Relaxed structures from a DFT study of O on B's site beside an adatom of H in free-standing monolayer h-BN

They can include metastable forms and reference structures, such as a clean host or a free molecule. Learned potentials proposed many of the starting structures, and made any amorphous part.

A slab (B80HN81O, charge -2), relaxed in HSE06:
163
Lattice="22.4557 0 0 -11.2278 19.4472 0 0 0 16" pbc="T T F"
N 19.981 1.429 6.926
N 9.971 18.66 6.854
B 8.801 19.382 6.948
B 18.753 2.134 7.008
B -1.219 2.156 7.028
H -0.114 0.472 7.065
N 17.474 1.434 7.054
N 0.028 1.51 7.059
B 16.239 2.149 7.104
N -1.245 3.618 7.145
N 16.223 3.599 7.11
N 18.722 3.598 7.061
B -2.484 4.316 7.127
B 17.483 4.309 7.104
N 17.469 5.761 7.15
N 7.479 18.716 7.129
B 6.26 19.433 7.125
N 12.476 1.439 7.228
N 14.974 1.438 7.156
B 13.732 2.156 7.193
N 13.725 3.6 7.198
B 14.981 4.315 7.166
N -2.494 5.769 7.189
N 14.972 5.761 7.194
B -3.737 6.479 7.182
B 13.727 6.482 7.25
B 16.225 6.478 7.185
N -3.742 7.926 7.213
N 16.219 7.924 7.216
B -4.988 8.644 7.219
B -2.493 8.641 7.246
N -4.99 10.085 7.233
N -2.494 10.085 7.249
B -3.742 10.804 7.236
N -3.74 12.243 7.231
B -4.99 12.967 7.241
B -2.494 12.964 7.239
N -4.984 14.402 7.24
N -2.491 14.403 7.23
B -3.743 15.125 7.235
B -1.247 15.124 7.243
N -3.737 16.563 7.245
N -1.245 16.564 7.24
B 0.001 17.285 7.247
N 0 18.725 7.246
N 2.494 18.724 7.225
N 4.988 18.722 7.197
B 1.251 19.444 7.232
B 3.752 19.442 7.191
N 9.979 1.439 7.296
B 11.228 2.157 7.271
N 11.227 3.6 7.289
B 0.002 4.309 7.303
B 9.977 4.318 7.348
B 12.479 4.319 7.254
N 0.001 5.767 7.326
N 12.476 5.762 7.278
B -1.244 6.477 7.263
B 11.228 6.483 7.337
N -1.247 7.926 7.279
N 13.723 7.924 7.279
B 0 8.641 7.329
B 12.476 8.649 7.337
B 14.972 8.646 7.258
N 0 10.085 7.318
N 14.97 10.087 7.28
B -6.238 10.809 7.257
B -1.247 10.803 7.276
B 1.247 10.803 7.349
B 13.722 10.816 7.336
N -6.236 12.246 7.262
N -1.246 12.243 7.263
N 1.247 12.243 7.328
B -7.487 12.977 7.313
B 0.001 12.964 7.285
N -7.481 14.408 7.32
N 0.001 14.403 7.267
N 2.492 14.403 7.323
B -6.238 15.129 7.287
B 1.249 15.124 7.283
B 3.744 15.126 7.334
N -6.226 16.559 7.317
N 1.247 16.564 7.26
N 3.739 16.563 7.288
N 6.231 16.561 7.319
B -4.993 17.284 7.294
B -2.496 17.285 7.251
B 2.499 17.284 7.257
B 4.998 17.285 7.268
B 7.5 17.29 7.279
B 9.995 17.352 7.292
N -4.989 18.722 7.335
N -2.495 18.725 7.277
B -3.752 19.442 7.33
B -1.25 19.445 7.272
N 7.481 1.437 7.383
B 1.229 2.129 7.427
B 8.724 2.155 7.354
N 1.246 3.603 7.438
N 8.73 3.599 7.385
B 7.475 4.314 7.44
N 7.483 5.76 7.448
N 9.979 5.761 7.369
B 1.244 6.477 7.399
B 8.729 6.481 7.417
N 1.246 7.926 7.386
N 8.732 7.923 7.431
N 11.228 7.925 7.363
B 2.492 8.641 7.417
B 9.98 8.649 7.409
N 2.494 10.084 7.397
N 4.988 10.083 7.448
N 9.981 10.088 7.432
N 12.476 10.088 7.367
B 3.741 10.804 7.417
B 11.229 10.819 7.419
N 3.74 12.243 7.397
N 6.235 12.244 7.449
N 13.724 12.251 7.362
B 2.495 12.965 7.351
B 4.99 12.968 7.415
B 12.475 12.991 7.44
N 4.985 14.403 7.386
B -8.734 15.149 7.425
B 6.24 15.132 7.391
N 8.727 16.564 7.393
B -7.484 17.284 7.436
B -6.256 19.434 7.445
N 4.984 1.432 7.53
B 6.219 2.148 7.468
N 3.733 3.592 7.535
N 6.233 3.596 7.483
B 2.48 4.309 7.496
B 4.972 4.306 7.506
N 2.491 5.764 7.47
N 4.985 5.758 7.492
B 3.735 6.476 7.478
B 6.23 6.476 7.471
N 3.74 7.923 7.457
N 6.236 7.922 7.467
B 4.987 8.642 7.46
B 7.483 8.645 7.455
N 7.485 10.086 7.461
B 6.237 10.808 7.455
B 8.734 10.816 7.457
N 8.733 12.251 7.47
N 11.23 12.252 7.454
B 7.486 12.976 7.461
B 9.984 12.992 7.473
N 7.479 14.405 7.451
N 9.983 14.418 7.488
N 12.479 14.416 7.497
B 8.735 15.151 7.46
B 11.23 15.181 7.54
N -8.718 16.569 7.489
N -7.477 18.712 7.501
B 3.705 2.132 7.592
N 11.234 16.596 7.609
N 2.478 1.419 7.684
B -9.962 17.308 7.802
B -8.735 19.403 7.837
N -9.804 18.62 8.357
O -10.747 19.173 9.146

A slab (B80HN81O), relaxed in r2SCAN+rVV10:
163
Lattice="22.4948 0 0 -11.2474 19.4811 0 0 0 16" pbc="T T F"
N 20.033 1.441 7.035
N 9.937 18.695 6.968
H 10.784 19.233 6.955
B 8.749 19.463 7.029
B 14.999 -0.001 7.139
N 15.004 1.443 7.12
N 17.512 1.442 7.082
O 0.009 1.557 7.101
B -1.227 2.191 7.094
B 13.753 2.163 7.135
B 16.259 2.162 7.103
B 18.771 2.159 7.072
N 13.751 3.606 7.137
N 16.253 3.606 7.11
N 18.755 3.606 7.103
B -2.5 4.339 7.14
B 15.002 4.326 7.132
B 17.502 4.326 7.119
N 17.499 5.771 7.146
N 4.999 18.759 7.141
N 7.492 18.755 7.107
B 6.251 19.478 7.109
B 7.5 0.003 7.239
B 9.998 0.001 7.194
B 12.499 0 7.163
N 7.493 1.445 7.23
N 9.997 1.444 7.185
N 12.5 1.443 7.151
B 8.746 2.165 7.205
B 11.249 2.164 7.167
N -1.247 3.627 7.153
N 6.245 3.608 7.24
N 8.747 3.607 7.203
N 11.248 3.606 7.169
B -0.001 4.349 7.213
B 7.497 4.329 7.223
B 9.998 4.328 7.19
B 12.5 4.327 7.159
N -2.499 5.78 7.17
N 0 5.786 7.221
N 4.997 5.773 7.25
N 7.497 5.771 7.226
N 9.998 5.77 7.201
N 12.499 5.769 7.175
N 14.999 5.769 7.153
B -3.75 6.497 7.168
B -1.252 6.504 7.202
B 1.25 6.504 7.246
B 6.248 6.494 7.242
B 8.748 6.492 7.221
B 11.249 6.49 7.198
B 13.749 6.49 7.176
B 16.249 6.491 7.162
N -3.749 7.94 7.192
N -1.251 7.944 7.215
N 1.25 7.944 7.245
N 6.248 7.936 7.248
N 8.748 7.934 7.236
N 11.248 7.933 7.22
N 13.748 7.933 7.202
N 16.248 7.934 7.189
B -4.999 8.658 7.201
B -2.501 8.663 7.21
B -0.001 8.665 7.233
B 7.498 8.657 7.249
B 9.998 8.654 7.239
B 12.498 8.653 7.225
B 14.997 8.654 7.209
N -4.999 10.101 7.223
N -2.501 10.105 7.224
N -0.001 10.106 7.237
N 14.997 10.097 7.237
B -3.75 10.824 7.23
B -1.251 10.827 7.233
B 1.249 10.827 7.244
B 16.246 10.819 7.242
N -3.75 12.267 7.244
N -1.251 12.269 7.236
N 1.248 12.269 7.24
B -2.501 12.99 7.241
B -0.001 12.991 7.235
B 2.498 12.99 7.24
N -2.502 14.433 7.243
N -0.002 14.433 7.226
N 2.497 14.432 7.225
N 4.996 14.429 7.241
B 6.246 15.15 7.242
B -1.251 15.154 7.229
B 1.249 15.154 7.216
B 3.748 15.153 7.22
N -1.252 16.597 7.217
N 1.248 16.597 7.198
N 3.748 16.595 7.192
N 6.245 16.591 7.2
B -2.501 17.319 7.23
B -0.001 17.318 7.198
B 2.5 17.317 7.182
B 4.999 17.316 7.176
B 7.497 17.312 7.182
B 9.987 17.306 7.224
N -2.5 18.762 7.218
N 0 18.761 7.182
N 2.5 18.76 7.159
B 5.007 0.006 7.32
N 4.987 1.447 7.297
B 1.222 2.192 7.267
B 3.733 2.169 7.307
B 6.243 2.167 7.254
N 1.249 3.627 7.264
N 3.743 3.61 7.269
B 2.5 4.342 7.273
B 4.996 4.33 7.253
N 2.5 5.781 7.262
B 3.75 6.499 7.257
N 3.749 7.941 7.255
B 2.5 8.664 7.252
B 4.999 8.66 7.255
N 2.499 10.105 7.251
N 4.998 10.102 7.258
N 7.497 10.099 7.262
N 9.997 10.097 7.261
N 12.497 10.096 7.254
B 3.749 10.825 7.255
B 6.248 10.822 7.264
B 8.748 10.819 7.271
B 11.247 10.817 7.272
B 13.747 10.816 7.262
N -6.248 12.262 7.265
N 3.747 12.267 7.251
N 6.246 12.263 7.268
N 8.747 12.261 7.285
N 11.247 12.259 7.3
N 13.747 12.259 7.294
B -5 12.986 7.263
B 4.998 12.987 7.255
B 7.496 12.983 7.279
B 9.996 12.982 7.3
B 12.496 12.978 7.32
B 14.998 12.978 7.294
N -7.495 14.42 7.325
N -5 14.431 7.279
N 7.494 14.424 7.276
N 9.996 14.423 7.31
B -6.249 15.148 7.317
B 8.742 15.144 7.289
B -3.751 15.153 7.261
N -6.252 16.596 7.341
N -3.752 16.597 7.259
N 8.74 16.58 7.251
B -4.999 17.318 7.292
N -4.998 18.762 7.276
N 2.468 1.446 7.364
N 12.497 14.42 7.365
B 11.244 15.143 7.358
B 13.75 15.129 7.376
N 11.246 16.588 7.397
B -7.497 17.312 7.419
N -7.49 18.766 7.413
B 2.542 0.031 7.547
N -8.743 16.573 7.456
B 12.494 17.243 7.58
N -9.871 18.685 7.992
N -10.458 19.051 9.045

A slab (B80HN81O), relaxed in HSE06:
163
Lattice="22.4557 0 0 -11.2278 19.4472 0 0 0 16" pbc="T T F"
N 9.919 18.664 6.948
H 10.766 19.2 6.947
N 17.481 1.44 7.042
N 19.998 1.44 7.002
B 18.738 2.156 7.026
N 18.722 3.601 7.039
B 17.472 4.319 7.048
B 8.733 19.43 6.999
B 12.477 0.001 7.143
B 14.973 0 7.108
N 12.478 1.441 7.135
N 14.978 1.441 7.09
O 0.008 1.558 7.089
B -1.225 2.189 7.06
B 13.729 2.16 7.108
B 16.231 2.159 7.062
N -1.245 3.622 7.092
N 11.229 3.6 7.147
N 13.727 3.6 7.1
N 16.224 3.6 7.056
B -2.496 4.333 7.064
B 0 4.342 7.145
B 12.478 4.319 7.122
B 14.975 4.319 7.077
N -2.495 5.771 7.07
N 0 5.777 7.13
N 12.477 5.76 7.12
N 14.973 5.76 7.077
N 17.469 5.761 7.054
B -3.743 6.487 7.061
B -1.249 6.493 7.095
B 11.229 6.479 7.141
B 13.725 6.479 7.101
B 16.22 6.48 7.067
N -3.743 7.927 7.067
N -1.248 7.931 7.091
N 1.248 7.931 7.136
N 11.228 7.919 7.145
N 13.724 7.92 7.109
N 16.219 7.921 7.076
B -4.991 8.644 7.076
B -2.496 8.649 7.081
B 2.496 8.649 7.15
B 12.476 8.639 7.135
B 14.971 8.64 7.099
B 0 8.65 7.112
N -4.99 10.084 7.092
N -2.496 10.088 7.09
N -0.001 10.089 7.112
N 2.495 10.088 7.143
N 14.971 10.08 7.119
B -6.238 10.801 7.118
B -3.744 10.806 7.1
B -1.249 10.809 7.106
B 1.247 10.809 7.13
N -6.237 12.241 7.147
N -3.744 12.247 7.123
N -1.249 12.249 7.12
N 1.246 12.248 7.135
B -2.496 12.968 7.132
B -0.001 12.968 7.133
B 2.494 12.967 7.148
N -0.002 14.408 7.145
N 2.493 14.407 7.15
B 1.247 15.128 7.149
N 3.741 16.566 7.142
N 6.234 16.562 7.145
B 2.495 17.288 7.142
B 4.99 17.286 7.13
B 7.484 17.282 7.132
N 2.496 18.728 7.132
N 4.99 18.727 7.104
N 7.478 18.722 7.067
B 6.24 19.445 7.071
B 7.487 0.003 7.222
B 9.981 0.002 7.179
N 7.48 1.443 7.221
N 9.979 1.442 7.177
B 1.219 2.189 7.243
B 6.232 2.163 7.242
B 8.731 2.162 7.195
B 11.23 2.161 7.153
N 1.247 3.621 7.215
N 3.736 3.602 7.239
N 6.234 3.602 7.221
N 8.731 3.601 7.188
B 2.496 4.335 7.223
B 4.987 4.322 7.22
B 7.484 4.321 7.199
B 9.981 4.32 7.165
N 2.495 5.771 7.19
N 4.988 5.762 7.198
N 7.484 5.761 7.187
N 9.981 5.76 7.159
B 1.249 6.494 7.154
B 3.744 6.488 7.186
B 6.237 6.482 7.188
B 8.733 6.48 7.172
N 3.743 7.927 7.168
N 6.237 7.922 7.178
N 8.733 7.92 7.17
B 4.991 8.645 7.171
B 7.485 8.641 7.176
B 9.981 8.64 7.163
N 4.989 10.084 7.167
N 7.485 10.081 7.179
N 9.98 10.079 7.174
N 12.476 10.079 7.153
B 3.743 10.806 7.156
B 6.237 10.803 7.176
B 8.733 10.801 7.184
B 11.228 10.798 7.177
B 13.723 10.798 7.151
N 3.741 12.246 7.157
N 6.236 12.242 7.181
N 8.732 12.24 7.197
N 11.228 12.238 7.204
N 13.724 12.239 7.185
B -4.991 12.964 7.151
B 4.989 12.965 7.17
B 7.483 12.96 7.196
B 9.98 12.959 7.213
B 12.475 12.956 7.223
B 14.972 12.956 7.187
N -7.481 14.396 7.233
N -4.991 14.406 7.187
N -2.497 14.408 7.155
N 4.988 14.404 7.168
N 7.481 14.398 7.202
N 9.98 14.398 7.234
B -6.238 15.122 7.236
B -3.744 15.127 7.183
B -1.249 15.128 7.156
B 3.742 15.126 7.154
B 6.236 15.123 7.174
B 8.728 15.117 7.221
N -3.745 16.568 7.205
N -1.249 16.569 7.169
N 1.246 16.568 7.151
N 8.725 16.55 7.196
B -4.99 17.288 7.248
B -2.496 17.289 7.19
B 0 17.289 7.161
B 9.969 17.275 7.185
N -2.496 18.729 7.197
N 0 18.729 7.162
B 4.999 0.005 7.3
N 4.978 1.444 7.284
B 3.725 2.164 7.291
N 12.476 14.395 7.281
B 11.225 15.117 7.29
B 13.727 15.103 7.298
N -6.24 16.566 7.285
N -4.989 18.729 7.25
N 2.462 1.442 7.356
N -8.726 16.542 7.403
N 11.229 16.559 7.353
B -7.482 17.281 7.376
N -7.476 18.732 7.391
B 2.54 0.028 7.543
B 12.475 17.209 7.552
N -9.846 18.64 7.995
N -10.418 18.988 9.053

A slab (B80HN81O, charge +1, net moment 1 μB), relaxed in HSE06:
163
Lattice="22.4557 0 0 -11.2278 19.4472 0 0 0 16" pbc="T T F"
H 10.565 19.061 7.02
N 9.755 18.594 7.384
B 9.898 17.26 7.892
B 8.67 19.387 7.885
N 8.689 16.543 8.15
N 7.444 18.699 8.142
N 19.998 1.372 8.186
N 11.188 16.631 8.197
B 7.438 17.259 8.182
N 17.476 1.423 8.286
B 18.729 2.123 8.282
N 9.97 14.423 8.305
B 8.705 15.115 8.295
B 11.203 15.158 8.297
N 6.207 16.548 8.322
B 6.215 19.428 8.28
N 14.977 1.435 8.412
B 16.225 2.15 8.362
N 16.232 3.589 8.386
N 18.738 3.561 8.378
B 14.982 4.317 8.423
B 17.48 4.3 8.395
B 19.977 4.281 8.448
N 17.48 5.741 8.425
N 14.983 5.758 8.433
B 16.229 6.474 8.432
N 16.224 7.917 8.444
B 14.976 8.646 8.447
N 12.478 10.096 8.447
N 14.968 10.092 8.45
B 11.23 10.816 8.443
B 13.721 10.817 8.444
N 8.731 12.254 8.437
N 11.225 12.263 8.408
N 13.712 12.267 8.44
B 7.475 12.96 8.445
B 9.975 12.976 8.385
B 12.464 12.988 8.413
N 7.468 14.398 8.39
N 12.453 14.446 8.394
B 6.215 15.11 8.393
B 4.965 17.274 8.385
N 4.975 18.715 8.374
B 3.733 19.441 8.424
B 12.474 -0.001 8.511
N 12.484 1.441 8.503
B 21.199 2.087 8.467
B 11.241 2.166 8.539
B 13.731 2.16 8.456
N -1.218 3.527 8.521
N 11.243 3.606 8.531
N 13.735 3.6 8.452
B 12.489 4.325 8.488
N -2.48 5.722 8.477
N 9.996 5.771 8.548
N 12.488 5.766 8.481
B -3.732 6.46 8.456
B -1.244 6.462 8.534
B 11.242 6.491 8.506
B 13.734 6.485 8.454
N -3.738 7.904 8.474
N -1.247 7.9 8.538
N 8.744 7.933 8.546
N 11.238 7.932 8.489
N 13.731 7.927 8.451
B -4.987 8.636 8.463
B -2.496 8.63 8.509
B 9.991 8.653 8.503
B 12.483 8.652 8.462
N -4.995 10.081 8.477
N -2.501 10.072 8.519
N 7.49 10.091 8.526
N 9.986 10.095 8.474
B -6.242 10.81 8.467
B -3.749 10.8 8.504
B -1.255 10.795 8.542
B 6.237 10.804 8.532
B 8.736 10.812 8.48
N -3.756 12.245 8.52
N -1.26 12.237 8.547
N 3.732 12.236 8.541
N 6.231 12.241 8.498
N -6.252 12.258 8.481
B -7.499 12.984 8.466
B -5.002 12.97 8.512
B -2.506 12.962 8.541
B 2.483 12.956 8.541
B 4.978 12.956 8.504
N -7.512 14.438 8.486
N -5.009 14.416 8.539
N 2.48 14.397 8.523
N 4.973 14.395 8.466
B -6.254 15.139 8.538
B 1.234 15.119 8.536
B 3.725 15.115 8.483
B 13.696 15.16 8.459
N -8.782 16.628 8.529
N 1.235 16.561 8.529
N 3.725 16.556 8.458
B 2.481 17.281 8.49
B 12.407 17.316 8.474
N -0.001 18.726 8.55
N 2.489 18.722 8.478
B 7.501 0.009 8.638
B 9.987 0.004 8.58
N 9.993 1.445 8.581
B 8.755 2.171 8.617
N 8.752 3.611 8.611
B 0.011 4.299 8.598
B 7.512 4.337 8.639
B 10 4.331 8.564
N 0.006 5.732 8.587
N 7.503 5.774 8.617
B 1.253 6.473 8.613
B 3.759 6.492 8.647
B 6.258 6.497 8.627
B 8.751 6.494 8.571
N 1.247 7.908 8.595
N 3.748 7.924 8.618
N 6.248 7.932 8.597
B -0.003 8.631 8.565
B 2.495 8.638 8.599
B 4.997 8.647 8.596
B 7.496 8.653 8.558
N -0.007 10.07 8.56
N 2.489 10.075 8.58
N 4.989 10.083 8.568
B 1.24 10.795 8.567
B 3.737 10.798 8.565
N 1.236 12.235 8.556
B -0.012 12.958 8.553
N -2.51 14.405 8.557
N -0.014 14.4 8.552
B -3.754 15.129 8.563
B -1.259 15.123 8.56
N -6.261 16.586 8.589
N -3.756 16.572 8.59
N -1.258 16.565 8.569
B -7.499 17.307 8.601
B -4.995 17.295 8.611
B -2.5 17.289 8.59
B -0.008 17.285 8.551
N -4.983 18.737 8.647
N -2.492 18.731 8.606
B 5.02 0.019 8.68
B 2.564 0.06 8.723
N 0.093 1.422 8.71
N 7.506 1.45 8.653
N 5.023 1.456 8.723
B 1.334 2.191 8.722
B 6.275 2.179 8.689
N 1.274 3.599 8.657
N 3.773 3.621 8.724
N 6.262 3.615 8.684
B 2.526 4.338 8.682
B 5.025 4.345 8.692
N 2.508 5.763 8.652
N 5.008 5.775 8.661
N -9.95 18.817 8.712
N -7.474 18.751 8.658
N 2.551 1.473 8.791
B 3.807 2.198 8.755
O 0.144 0.083 8.98

A slab (B80HN81O, net moment 2 μB), relaxed in HSE06:
163
Lattice="22.4557 0 0 -11.2278 19.4472 0 0 0 16" pbc="T T F"
H 0.002 0.555 6.926
N 0.025 1.553 7.063
B -1.234 2.187 7.225
N 9.856 18.598 7.177
B 19.95 0.003 7.305
N 19.975 1.441 7.272
B 17.461 -0.001 7.425
N 17.471 1.439 7.397
B 1.244 2.172 7.442
B 16.223 2.16 7.446
B 18.724 2.158 7.355
N -1.247 3.621 7.379
N 18.717 3.601 7.396
B -2.494 4.329 7.424
N 7.475 18.72 7.409
B 14.971 -0.001 7.505
N 12.477 1.44 7.549
N 14.974 1.439 7.484
B 13.726 2.16 7.519
N 1.251 3.613 7.534
N 13.725 3.6 7.53
N 16.221 3.6 7.461
B 0.002 4.331 7.474
B 14.973 4.32 7.51
B 17.47 4.32 7.451
N -2.495 5.768 7.494
N 0.002 5.77 7.539
N 14.972 5.76 7.543
N 17.467 5.761 7.499
B -3.742 6.484 7.518
B -1.247 6.487 7.535
B 16.22 6.48 7.541
B 7.485 17.282 7.542
N 2.496 18.726 7.544
N 4.988 18.724 7.491
B 7.49 0 7.633
B 9.983 0 7.597
B 12.477 -0.001 7.557
N 7.485 1.439 7.635
N 9.981 1.44 7.596
B 8.734 2.16 7.62
B 11.23 2.16 7.577
N 3.74 3.598 7.635
N 8.733 3.6 7.632
N 11.229 3.6 7.589
B 2.493 4.325 7.614
B 9.982 4.32 7.622
B 12.478 4.32 7.572
N 2.496 5.765 7.636
N 9.981 5.76 7.645
N 12.477 5.76 7.599
B 1.248 6.486 7.604
B 11.23 6.479 7.64
B 13.725 6.479 7.59
N -3.742 7.924 7.562
N -1.247 7.927 7.578
N 1.249 7.926 7.63
N 13.724 7.92 7.629
N 16.219 7.921 7.583
B -4.989 8.642 7.588
B -2.494 8.644 7.583
B 0.001 8.645 7.613
B 14.972 8.64 7.624
N -4.989 10.082 7.621
N -2.494 10.085 7.61
N 0.001 10.086 7.632
B -3.741 10.803 7.624
B -1.246 10.804 7.625
N -3.741 12.244 7.64
N -1.246 12.245 7.633
B -2.493 12.964 7.637
B 0.002 12.965 7.639
N -2.493 14.405 7.637
N 0.002 14.405 7.629
N 2.497 14.405 7.64
B -1.245 15.125 7.626
B 1.249 15.125 7.622
B 3.744 15.125 7.632
N -3.74 16.565 7.647
N -1.246 16.566 7.614
N 1.249 16.566 7.598
N 3.744 16.565 7.587
N 6.239 16.563 7.589
N 8.729 16.552 7.647
B -2.492 17.286 7.624
B 0.002 17.286 7.597
B 2.497 17.286 7.575
B 4.991 17.285 7.553
B 9.989 17.264 7.633
N -2.492 18.726 7.615
N 0.002 18.726 7.582
B 5.001 0.001 7.69
N 2.48 1.432 7.688
N 4.987 1.439 7.68
B 3.734 2.158 7.666
B 6.237 2.16 7.656
N 6.237 3.599 7.655
B 4.988 4.319 7.653
B 7.485 4.32 7.652
N 4.99 5.76 7.668
N 7.486 5.76 7.67
B 3.743 6.483 7.664
B 6.238 6.48 7.681
B 8.734 6.48 7.672
N 3.744 7.923 7.679
N 6.238 7.92 7.701
N 8.734 7.92 7.7
N 11.229 7.92 7.674
B 2.496 8.644 7.663
B 4.991 8.642 7.699
B 7.486 8.64 7.713
B 9.982 8.639 7.705
B 12.477 8.639 7.672
N 2.496 10.085 7.673
N 4.991 10.082 7.709
N 7.486 10.081 7.733
N 9.982 10.08 7.736
N 12.477 10.08 7.711
N 14.972 10.081 7.661
B -6.236 10.8 7.653
B 1.249 10.805 7.654
B 3.744 10.803 7.692
B 6.238 10.801 7.725
B 8.734 10.8 7.746
B 11.229 10.799 7.744
B 13.725 10.799 7.704
N -6.235 12.241 7.678
N 1.249 12.245 7.653
N 3.744 12.244 7.687
N 6.238 12.242 7.726
N 13.725 12.24 7.738
B -7.482 12.957 7.717
B -4.988 12.962 7.663
B 2.497 12.965 7.661
B 4.991 12.963 7.696
B 7.485 12.96 7.739
N -7.48 14.398 7.734
N -4.988 14.403 7.673
N 4.991 14.404 7.667
N 7.484 14.4 7.718
B -6.234 15.12 7.71
B -3.74 15.124 7.652
B 6.238 15.124 7.662
B 8.731 15.116 7.728
N -6.233 16.563 7.723
B -4.985 17.285 7.674
N -4.985 18.725 7.655
N 8.734 12.241 7.76
N 11.23 12.24 7.779
B 9.982 12.961 7.778
B 12.477 12.959 7.783
N 9.983 14.402 7.787
N 12.477 14.401 7.828
B 11.228 15.122 7.842
B 13.729 15.11 7.792
N -8.721 16.552 7.838
B -7.474 17.281 7.792
N -7.473 18.725 7.773
B 2.537 0.022 7.909
N 11.233 16.57 7.89
B 12.491 17.239 8.002
N -9.865 18.67 8.316
O -10.768 19.202 9.074

A slab (B80HN81O), relaxed in HSE06:
163
Lattice="22.4557 0 0 -11.2278 19.4472 0 0 0 16" pbc="T T F"
H 0 0.652 7.023
N 0 1.64 7.203
B -1.226 2.221 7.636
B 1.226 2.221 7.636
N -1.244 3.649 7.815
N 1.244 3.649 7.815
B 0 4.367 7.839
N 2.425 1.446 7.92
N 20.031 1.446 7.92
B -2.487 4.347 7.934
B 2.487 4.347 7.935
N 0 5.799 7.946
N 17.51 1.44 8.05
B 3.694 2.159 7.978
B 18.762 2.159 7.977
N 3.722 3.603 7.959
N 6.22 3.597 8.037
N 16.236 3.597 8.035
N 18.734 3.603 7.957
B 4.973 4.32 8.012
B 17.483 4.32 8.01
N -2.493 5.785 8
N 2.493 5.785 8.001
N 4.982 5.763 8.038
N 17.474 5.763 8.036
B -3.74 6.495 8.04
B -1.248 6.509 8.001
B 1.248 6.509 8.002
B 3.74 6.495 8.042
B 4.934 0.001 8.092
B 7.456 0.001 8.094
B 9.971 0.001 8.097
B 12.485 0.001 8.097
B 15 0.001 8.093
B 17.522 0.001 8.091
N 4.946 1.44 8.051
N 7.46 1.44 8.072
N 9.972 1.44 8.078
N 12.484 1.44 8.078
N 14.995 1.44 8.071
B 6.206 2.156 8.053
B 8.718 2.156 8.069
B 11.228 2.156 8.073
B 13.738 2.156 8.068
B 16.25 2.156 8.051
N 8.723 3.595 8.061
N 11.228 3.595 8.066
N 13.733 3.595 8.06
B 7.473 4.315 8.053
B 9.976 4.313 8.066
B 12.48 4.313 8.066
B 14.983 4.315 8.052
N 7.478 5.755 8.064
N 9.978 5.753 8.076
N 12.478 5.753 8.075
N 14.978 5.755 8.062
B 6.231 6.479 8.067
B 8.728 6.473 8.083
B 11.228 6.471 8.089
B 13.728 6.473 8.082
B 16.225 6.479 8.065
N -3.742 7.935 8.079
N -1.248 7.947 8.059
N 1.248 7.947 8.06
N 3.742 7.935 8.081
N 6.234 7.92 8.097
N 8.73 7.913 8.112
N 11.228 7.911 8.119
N 13.726 7.913 8.11
N 16.222 7.921 8.095
B -4.99 8.648 8.104
B 4.99 8.648 8.106
B 7.483 8.636 8.123
B 9.979 8.63 8.138
B 12.477 8.63 8.137
B 14.973 8.636 8.121
B -2.496 8.66 8.088
B 0 8.665 8.078
B 2.497 8.66 8.09
N -4.99 10.089 8.136
N -2.496 10.1 8.122
N 0 10.104 8.115
N 2.497 10.1 8.123
N 4.991 10.089 8.137
B -3.745 10.815 8.14
B -1.249 10.821 8.13
B 1.249 10.821 8.13
B 3.745 10.815 8.142
N -1.249 12.261 8.149
N 1.249 12.261 8.149
N -3.76 16.577 8.148
N -1.253 16.578 8.138
N 1.254 16.578 8.138
N 3.76 16.577 8.148
B -5.015 17.294 8.147
B -2.508 17.294 8.13
B 0 17.295 8.128
B 2.508 17.294 8.13
B 5.015 17.294 8.147
N -7.561 18.734 8.145
N -5.031 18.733 8.108
N -2.514 18.733 8.107
N 0 18.734 8.108
N 2.514 18.733 8.107
N 5.032 18.733 8.107
N 7.561 18.734 8.145
B 2.399 0.023 8.154
B 20.057 0.023 8.154
N 7.484 10.077 8.16
N 9.979 10.069 8.186
N 12.476 10.069 8.185
N 14.972 10.077 8.159
B -6.239 10.803 8.163
B 6.239 10.803 8.164
B 8.732 10.791 8.198
B 11.228 10.786 8.22
B 13.724 10.791 8.197
N -6.24 12.244 8.192
N 6.24 12.244 8.193
N 8.732 12.23 8.247
N 13.724 12.23 8.246
N -3.746 12.256 8.16
N 3.747 12.256 8.162
B -4.996 12.972 8.18
B -2.499 12.979 8.157
B 0 12.98 8.151
B 2.499 12.979 8.158
B 4.996 12.972 8.181
B 7.488 12.957 8.233
B 14.968 12.957 8.232
N -5 14.414 8.185
N -2.501 14.419 8.16
N 0 14.421 8.154
N 2.502 14.419 8.16
N 5.001 14.414 8.186
B -6.251 15.131 8.211
B -3.753 15.136 8.165
B -1.251 15.138 8.151
B 1.251 15.138 8.151
B 3.753 15.136 8.165
B 6.251 15.131 8.211
N -6.263 16.575 8.192
N 6.264 16.575 8.191
B -7.518 17.291 8.217
B 7.518 17.291 8.217
N 11.228 12.224 8.289
B 9.98 12.941 8.306
B 12.476 12.941 8.306
N -7.491 14.398 8.252
N 7.491 14.398 8.253
B 8.739 15.106 8.315
B 13.717 15.106 8.315
N -8.748 16.548 8.304
N 8.748 16.548 8.304
N 9.98 14.378 8.377
N 12.476 14.378 8.377
B 9.995 17.235 8.447
B 12.461 17.235 8.447
N -10.029 18.667 8.414
N 10.03 18.667 8.413
B 11.228 15.085 8.452
N 11.228 16.515 8.566
O 11.228 19.214 8.977
